Relaxed structures from a DFT study of Ge on P's site at the perfect screw dislocation in GaP (F-43m)

They can include metastable forms and reference structures, such as a clean host or a free molecule. Learned potentials proposed many of the starting structures, and made any amorphous part.

The defect in the dipole's cell (Ga288GeP287, net moment 1 μB), relaxed in r2SCAN:
576
Lattice="20.4179 -18.8984 1.9269 19.8643 18.8984 -1.9277 0 0 15.4207" pbc="T T T"
Ga 28.945 9.836 -0.938
P 13.31 8.987 -0.718
P 26.706 9.094 -0.729
Ga 13.307 6.627 -0.648
Ga 15.534 9.79 -0.574
Ga 24.45 13.034 -0.574
P 17.797 5.889 -0.483
P 24.486 5.94 -0.543
Ga 20.019 6.697 -0.467
P 20.008 9.058 -0.508
Ga 22.234 9.864 -0.547
P 15.531 12.151 -0.541
P 22.224 12.226 -0.488
Ga 17.752 12.959 -0.454
Ga 17.826 3.531 -0.343
P 17.731 15.318 -0.311
Ga 19.943 16.137 -0.284
Ga 39.161 0.388 0.025
P 19.876 18.492 -0.027
Ga 5.566 0.459 0.097
Ga 28.855 0.517 0.301
P 24.703 -3.516 0.373
Ga 13.575 -2.842 0.367
P 5.477 2.805 0.37
Ga 34.59 3.473 0.414
Ga 26.928 -2.7 0.457
P 32.372 2.633 0.579
Ga 7.702 3.554 0.608
Ga 11.349 -6.053 0.742
P 11.393 -3.735 0.661
P 7.702 5.925 0.71
P 29.223 -6.678 0.81
Ga 30.08 6.687 0.868
P 9.94 9.035 0.948
P 30.083 9.05 0.944
Ga 9.934 6.669 1.028
P 9.089 -6.701 1.072
Ga 31.445 -5.916 1.162
Ga 27.836 3.673 1.246
P 27.827 6.004 1.169
Ga 12.181 9.777 1.168
Ga 25.59 9.883 1.237
P 31.429 -3.531 1.261
P 12.239 2.679 1.294
P 14.44 5.857 1.324
P 25.59 12.25 1.308
Ga 16.665 6.658 1.422
Ga 23.366 6.726 1.392
P 16.657 9.02 1.372
P 23.36 9.088 1.365
Ga 18.881 9.825 1.42
Ga 14.407 12.93 1.377
P 4.555 -3.5 1.52
Ga 33.669 -2.811 1.531
Ga 6.767 -2.663 1.451
P 10.304 -0.553 1.502
P 25.631 2.796 1.521
Ga 14.455 3.495 1.468
P 21.143 5.919 1.468
P 18.87 12.185 1.469
Ga 21.091 12.994 1.464
P 18.949 2.742 1.62
Ga 21.164 3.558 1.604
P 21.059 15.352 1.617
P 33.542 -0.46 1.845
Ga 12.442 0.354 1.844
Ga 25.582 0.424 1.826
P 16.822 -0.433 1.946
P 23.402 -0.381 1.91
Ga 2.202 0.421 1.927
Ga 19.026 0.389 1.894
Ga 35.781 0.358 1.936
P 6.688 -0.325 2.004
P 19.23 -16.155 2.203
Ga 21.444 -15.336 2.218
P 21.333 -3.548 2.2
Ga 16.884 -2.79 2.188
Ga 23.547 -2.728 2.237
P 19.145 -6.716 2.348
P 14.671 -3.604 2.313
P 35.734 2.707 2.294
Ga 4.363 3.585 2.31
P 21.419 -12.977 2.351
Ga 16.939 -12.249 2.395
Ga 23.641 -12.172 2.423
P 16.932 -9.885 2.445
Ga 19.157 -9.078 2.396
Ga 14.682 -5.963 2.443
Ga 21.367 -5.906 2.352
P 14.712 -13.056 2.491
P 23.637 -9.809 2.451
P 25.865 -6.64 2.508
P 28.128 -3.483 2.519
Ga 10.197 -2.801 2.498
Ga 25.862 -9.002 2.58
P 8.827 2.884 2.622
Ga 31.222 3.5 2.63
Ga 12.458 -9.107 2.653
P 12.46 -6.751 2.667
Ga 28.105 -5.86 2.681
P 31.222 5.87 2.726
Ga 8.745 0.563 2.895
Ga 28.868 0.578 2.88
Ga 28.95 9.856 2.92
P 11.081 5.869 3.021
P 32.605 -6.767 3.081
Ga 7.964 -5.863 3.059
P 28.966 2.898 3.137
Ga 11.079 3.497 3.119
Ga 26.708 6.744 3.142
P 13.302 9.011 3.144
P 26.711 9.104 3.14
P 7.987 -3.486 3.219
Ga 30.339 -2.803 3.243
Ga 13.31 6.646 3.213
P 24.485 5.95 3.315
P 20.007 9.051 3.346
Ga 15.531 9.797 3.284
Ga 22.232 9.857 3.309
P 15.523 12.159 3.319
Ga 24.449 13.025 3.276
P 34.817 -3.61 3.436
Ga 24.502 3.589 3.433
P 17.791 5.878 3.372
Ga 20.014 6.689 3.387
P 22.224 12.218 3.366
Ga 17.746 12.964 3.404
Ga 3.408 -2.725 3.505
P 15.591 2.703 3.455
P 22.287 2.778 3.549
Ga 17.813 3.517 3.514
Ga 37.028 -2.793 3.559
P 17.717 15.324 3.55
Ga 19.931 16.142 3.578
P 26.814 -0.325 3.746
P 3.269 -0.379 3.835
P 20.141 -0.407 3.843
P 36.971 -0.435 3.802
Ga 15.631 0.357 3.817
Ga 22.329 0.423 3.813
Ga 39.174 0.387 3.85
P 19.852 18.496 3.84
P 13.384 -0.458 3.918
Ga 5.449 0.426 3.918
Ga 32.586 0.354 3.905
P 22.567 -16.123 4.122
P 18.005 -3.582 4.127
Ga 20.215 -2.762 4.098
Ga 18.092 -15.38 4.16
P 24.692 -3.501 4.223
Ga 13.524 -2.808 4.221
P 30.444 -0.552 4.241
P 5.489 2.797 4.227
P 18.068 -13.018 4.301
Ga 20.291 -12.207 4.286
P 20.282 -9.845 4.326
P 22.498 -6.674 4.304
Ga 18.028 -5.941 4.27
Ga 26.905 -2.665 4.287
Ga 34.599 3.495 4.282
P 24.761 -12.955 4.356
Ga 15.814 -9.109 4.389
Ga 22.508 -9.038 4.362
P 15.809 -6.749 4.355
Ga 24.724 -5.865 4.391
Ga 13.592 -12.267 4.462
Ga 26.985 -12.168 4.527
P 13.591 -9.909 4.531
P 26.985 -9.811 4.531
P 11.278 -3.508 4.497
P 32.383 2.68 4.454
Ga 7.692 3.671 4.504
Ga 11.299 -5.903 4.591
P 7.686 6.001 4.579
P 29.229 -6.703 4.667
Ga 30.075 6.674 4.715
Ga 29.221 -9.063 4.75
P 9.942 9.044 4.805
P 30.08 9.04 4.792
P 9.081 -6.674 4.934
Ga 9.939 6.681 4.881
Ga 31.49 -6.056 4.999
P 27.838 5.941 5.034
P 31.534 -3.737 5.08
Ga 27.834 3.576 5.132
Ga 12.179 9.785 5.052
Ga 25.58 9.889 5.094
P 12.227 2.631 5.179
P 14.434 5.839 5.179
P 16.657 9.014 5.224
P 23.356 9.085 5.223
P 25.575 12.247 5.169
Ga 14.403 12.93 5.246
Ga 6.787 -2.7 5.279
Ga 14.448 3.47 5.333
P 21.139 5.92 5.324
Ga 16.661 6.65 5.277
Ga 23.361 6.723 5.25
Ga 18.882 9.823 5.274
P 18.875 12.185 5.32
Ga 21.098 12.997 5.317
P 4.562 -3.515 5.368
Ga 33.717 -2.845 5.381
P 25.614 2.809 5.373
Ga 8.717 0.521 5.513
P 18.949 2.742 5.473
Ga 21.164 3.561 5.457
P 21.071 15.358 5.465
Ga 25.678 0.459 5.637
P 33.782 -0.488 5.705
P 16.818 -0.441 5.744
Ga 19.013 0.386 5.721
P 6.58 -0.374 5.793
P 23.468 -0.367 5.756
Ga 2.195 0.42 5.812
Ga 35.934 0.362 5.79
Ga 12.353 0.318 5.914
Ga 16.876 -2.795 6.028
P 19.228 -16.158 6.052
Ga 21.442 -15.344 6.068
P 14.665 -3.612 6.137
P 21.338 -3.541 6.06
Ga 23.55 -2.717 6.094
P 35.759 2.704 6.143
Ga 4.36 3.583 6.149
P 21.418 -12.983 6.204
P 19.148 -6.712 6.208
Ga 21.37 -5.902 6.209
Ga 16.943 -12.241 6.253
Ga 23.64 -12.177 6.278
P 16.935 -9.879 6.305
P 23.631 -9.817 6.305
Ga 19.159 -9.073 6.254
Ga 14.68 -5.971 6.283
P 28.084 -3.521 6.338
P 14.718 -13.041 6.356
Ga 25.86 -9.027 6.429
P 25.851 -6.665 6.355
P 8.822 2.761 6.412
Ga 12.454 -9.113 6.474
P 12.452 -6.753 6.462
Ga 28.082 -5.884 6.522
P 30.439 -0.579 6.54
Ga 31.187 3.502 6.502
Ga 10.196 -2.894 6.567
P 31.207 5.871 6.584
Ga 28.946 9.838 6.773
Ga 7.944 -5.874 6.928
Ga 30.332 -2.906 6.884
P 10.291 -0.57 6.908
Ga 11.04 3.498 6.949
P 11.067 5.865 6.872
P 32.596 -6.757 6.987
P 28.959 2.776 7.026
Ga 26.703 6.748 6.975
P 13.31 8.985 6.996
P 26.706 9.1 6.986
P 7.948 -3.512 7.106
Ga 13.307 6.626 7.065
Ga 15.535 9.788 7.139
Ga 24.451 13.034 7.138
P 17.798 5.889 7.229
P 24.484 5.945 7.17
Ga 20.02 6.696 7.245
P 20.009 9.057 7.204
Ga 22.234 9.864 7.165
P 15.532 12.149 7.173
P 22.225 12.226 7.224
P 34.802 -3.61 7.325
P 15.616 2.709 7.317
Ga 24.502 3.585 7.306
Ga 17.752 12.958 7.258
Ga 37.016 -2.795 7.43
Ga 3.422 -2.717 7.354
P 22.284 2.777 7.405
Ga 17.827 3.531 7.37
P 17.731 15.317 7.401
Ga 19.943 16.137 7.427
Ga 32.502 0.316 7.55
P 26.694 -0.387 7.636
Ga 22.327 0.421 7.644
P 3.35 -0.367 7.695
P 20.12 -0.402 7.691
P 36.968 -0.441 7.711
Ga 15.791 0.366 7.669
Ga 39.162 0.385 7.733
P 19.873 18.491 7.684
P 13.641 -0.485 7.755
Ga 5.566 0.458 7.808
Ga 28.826 0.526 7.855
P 22.561 -16.122 7.981
Ga 18.104 -15.372 8.016
P 17.991 -3.575 7.981
Ga 20.205 -2.758 7.951
Ga 20.295 -12.207 8.139
Ga 18.02 -5.936 8.125
P 24.684 -3.523 8.076
Ga 13.576 -2.842 8.078
P 5.477 2.805 8.081
Ga 34.589 3.47 8.122
P 18.074 -13.014 8.155
P 24.762 -12.954 8.214
P 20.283 -9.847 8.18
Ga 15.804 -9.103 8.245
Ga 22.507 -9.043 8.218
P 15.797 -6.74 8.211
P 22.494 -6.683 8.159
Ga 24.718 -5.883 8.244
Ga 26.904 -2.718 8.154
Ga 13.579 -12.253 8.32
P 32.366 2.631 8.277
Ga 7.702 3.555 8.319
Ga 26.982 -12.151 8.411
P 13.572 -9.884 8.386
P 26.984 -9.796 8.399
P 11.394 -3.734 8.372
P 7.702 5.925 8.421
P 29.219 -6.686 8.516
Ga 11.349 -6.052 8.452
Ga 29.227 -9.054 8.607
Ga 30.084 6.688 8.576
Ga 9.934 6.67 8.738
P 9.939 9.037 8.659
P 30.084 9.05 8.653
P 9.089 -6.699 8.783
Ga 31.439 -5.915 8.855
P 31.412 -3.526 8.947
Ga 27.843 3.67 8.95
P 27.832 6.002 8.88
Ga 12.178 9.786 8.877
P 12.239 2.679 9.005
P 14.44 5.858 9.036
Ga 25.59 9.884 8.953
P 25.591 12.25 9.021
Ga 16.665 6.658 9.134
Ga 23.367 6.727 9.106
P 16.657 9.019 9.084
P 23.361 9.089 9.078
Ga 18.882 9.825 9.132
Ga 14.404 12.938 9.085
P 4.555 -3.5 9.231
Ga 33.656 -2.8 9.242
Ga 6.767 -2.663 9.162
P 10.303 -0.552 9.213
P 25.637 2.797 9.229
Ga 14.455 3.495 9.18
P 21.144 5.919 9.18
P 18.87 12.186 9.18
Ga 21.092 12.994 9.175
P 18.951 2.742 9.333
Ga 21.166 3.558 9.317
P 21.059 15.353 9.328
P 33.537 -0.449 9.544
Ga 25.589 0.427 9.522
P 23.408 -0.383 9.62
Ga 2.2 0.421 9.638
Ga 12.441 0.354 9.555
Ga 19.028 0.389 9.61
Ga 35.779 0.36 9.636
P 16.823 -0.434 9.66
P 6.688 -0.325 9.716
P 19.228 -16.158 9.912
Ga 21.441 -15.339 9.927
P 21.332 -3.548 9.91
Ga 16.885 -2.79 9.899
Ga 23.546 -2.731 9.949
P 14.672 -3.604 10.024
P 35.733 2.71 10.003
Ga 4.363 3.585 10.02
P 21.415 -12.981 10.06
Ga 16.937 -12.25 10.105
Ga 23.637 -12.179 10.133
Ga 19.156 -9.079 10.107
P 19.144 -6.717 10.059
Ga 21.366 -5.908 10.063
P 14.71 -13.058 10.199
P 16.931 -9.886 10.155
P 23.63 -9.818 10.161
P 25.846 -6.66 10.216
Ga 14.683 -5.963 10.153
P 28.071 -3.531 10.203
Ga 10.197 -2.801 10.209
Ga 25.853 -9.017 10.29
P 8.827 2.885 10.332
Ga 31.229 3.497 10.336
Ga 12.459 -9.107 10.363
P 12.461 -6.752 10.377
Ga 28.082 -5.895 10.386
Ga 28.844 0.562 10.417
P 31.224 5.868 10.434
Ga 8.745 0.564 10.606
Ga 28.951 9.853 10.631
P 11.08 5.871 10.732
P 32.598 -6.752 10.786
Ga 7.964 -5.862 10.771
P 28.979 2.863 10.838
Ga 11.079 3.499 10.83
P 7.988 -3.486 10.93
Ga 30.254 -2.833 10.893
Ga 13.308 6.651 10.922
Ga 26.714 6.734 10.858
P 13.3 9.019 10.853
P 26.714 9.096 10.852
P 24.488 5.946 11.027
Ga 15.53 9.801 10.993
Ga 22.231 9.858 11.02
P 15.521 12.164 11.027
Ga 24.449 13.026 10.987
P 34.81 -3.601 11.143
Ga 24.51 3.586 11.148
P 17.791 5.878 11.083
Ga 20.014 6.689 11.098
P 20.006 9.051 11.057
P 22.224 12.219 11.077
Ga 17.744 12.967 11.114
Ga 3.408 -2.724 11.216
P 15.591 2.702 11.165
Ga 17.813 3.517 11.225
Ga 37.024 -2.788 11.267
P 22.294 2.776 11.261
P 17.716 15.328 11.258
Ga 19.93 16.144 11.287
P 26.833 -0.337 11.444
P 3.268 -0.378 11.546
P 36.963 -0.431 11.511
Ga 15.63 0.356 11.528
Ga 22.345 0.422 11.53
P 13.384 -0.459 11.628
P 20.153 -0.406 11.557
Ga 5.448 0.427 11.629
Ga 32.594 0.408 11.614
Ga 39.169 0.388 11.559
P 19.848 18.499 11.551
P 22.567 -16.123 11.832
P 18.008 -3.58 11.839
Ga 20.22 -2.761 11.812
Ga 18.091 -15.379 11.869
P 24.69 -3.505 11.936
Ga 13.524 -2.809 11.931
P 5.489 2.798 11.937
P 18.068 -13.017 12.011
Ga 20.291 -12.207 11.996
P 20.282 -9.845 12.037
P 22.496 -6.675 12.015
Ga 18.03 -5.94 11.981
Ga 26.907 -2.679 11.997
Ge 30.433 -0.569 11.98
Ga 34.615 3.52 11.995
P 24.761 -12.955 12.067
Ga 15.815 -9.108 12.099
Ga 22.507 -9.039 12.073
P 15.81 -6.748 12.065
Ga 24.722 -5.869 12.103
Ga 13.594 -12.266 12.172
Ga 26.986 -12.168 12.238
P 13.592 -9.909 12.241
P 26.985 -9.81 12.241
P 11.278 -3.509 12.207
P 32.405 2.721 12.172
Ga 7.692 3.672 12.215
Ga 11.3 -5.904 12.301
P 7.686 6.003 12.29
P 29.227 -6.698 12.376
Ga 30.078 6.668 12.427
Ga 29.222 -9.059 12.462
P 9.942 9.049 12.517
P 30.081 9.035 12.502
P 9.081 -6.676 12.644
Ga 9.939 6.685 12.593
Ga 31.486 -6.031 12.703
P 27.848 5.915 12.743
P 31.522 -3.7 12.78
Ga 12.178 9.796 12.759
Ga 25.58 9.887 12.804
P 12.226 2.631 12.889
Ga 27.852 3.539 12.857
P 14.434 5.84 12.887
P 16.656 9.016 12.933
P 23.356 9.083 12.932
P 25.575 12.245 12.878
Ga 6.786 -2.699 12.99
Ga 14.447 3.471 13.042
P 21.139 5.919 13.033
Ga 16.66 6.651 12.987
Ga 23.362 6.721 12.961
Ga 18.881 9.824 12.983
P 18.873 12.187 13.029
Ga 14.402 12.938 12.953
Ga 21.097 12.998 13.026
P 4.562 -3.514 13.079
Ga 33.71 -2.821 13.083
P 25.623 2.802 13.086
Ga 8.717 0.522 13.224
P 18.95 2.742 13.182
Ga 21.165 3.56 13.166
P 21.07 15.359 13.175
P 33.777 -0.466 13.423
Ga 19.016 0.386 13.431
Ga 25.72 0.456 13.359
P 6.58 -0.374 13.503
P 16.82 -0.441 13.454
P 23.497 -0.367 13.47
Ga 2.192 0.421 13.523
Ga 35.93 0.368 13.506
Ga 12.352 0.318 13.624
Ga 16.877 -2.795 13.739
P 19.227 -16.157 13.762
Ga 21.441 -15.343 13.777
P 14.666 -3.613 13.847
P 21.346 -3.538 13.774
Ga 23.561 -2.717 13.812
P 21.419 -12.982 13.914
P 19.152 -6.707 13.919
Ga 21.374 -5.899 13.922
P 35.763 2.711 13.856
Ga 4.36 3.585 13.86
Ga 16.951 -12.229 13.964
Ga 23.641 -12.176 13.988
P 16.94 -9.87 14.016
P 23.633 -9.815 14.015
Ga 19.163 -9.068 13.966
Ga 14.68 -5.972 13.993
P 14.728 -13.022 14.068
Ga 25.861 -9.025 14.14
P 25.854 -6.662 14.067
P 28.093 -3.514 14.053
P 8.822 2.761 14.122
Ga 12.454 -9.115 14.185
P 12.452 -6.754 14.173
Ga 28.085 -5.876 14.235
Ga 31.188 3.503 14.23
Ga 10.196 -2.895 14.277
P 31.21 5.873 14.3
P 30.436 -0.575 14.391
Ga 7.944 -5.875 14.638
Ga 30.341 -2.894 14.627
P 10.29 -0.57 14.618
P 11.067 5.865 14.582
P 32.592 -6.74 14.696
Ga 11.041 3.499 14.659
Ga 26.706 6.74 14.681
P 7.948 -3.513 14.816
P 28.97 2.752 14.768
P 34.804 -3.6 15.025
P 15.616 2.709 15.025
Ga 24.502 3.579 15.018
Ga 37.018 -2.79 15.138
Ga 3.421 -2.716 15.064
P 22.284 2.775 15.113
Ga 32.49 0.309 15.289
P 3.349 -0.367 15.405
P 20.124 -0.402 15.397
P 26.723 -0.374 15.38
P 36.966 -0.437 15.428
Ga 15.79 0.366 15.377
Ga 22.334 0.419 15.352
P 13.64 -0.486 15.464
P 22.561 -16.12 15.691
Ga 18.108 -15.367 15.727
P 17.992 -3.574 15.691
Ga 20.206 -2.757 15.662
Ga 18.02 -5.934 15.835
P 18.078 -13.01 15.866
P 24.763 -12.952 15.925
Ga 20.298 -12.204 15.85
P 20.287 -9.844 15.891
Ga 22.511 -9.039 15.929
P 15.797 -6.738 15.922
P 22.501 -6.678 15.871
Ga 13.581 -12.249 16.033
Ga 15.806 -9.101 15.957
Ga 24.726 -5.875 15.957
Ga 26.982 -12.148 16.122
P 13.573 -9.881 16.098
P 26.986 -9.792 16.11
Ga 29.227 -9.047 16.32
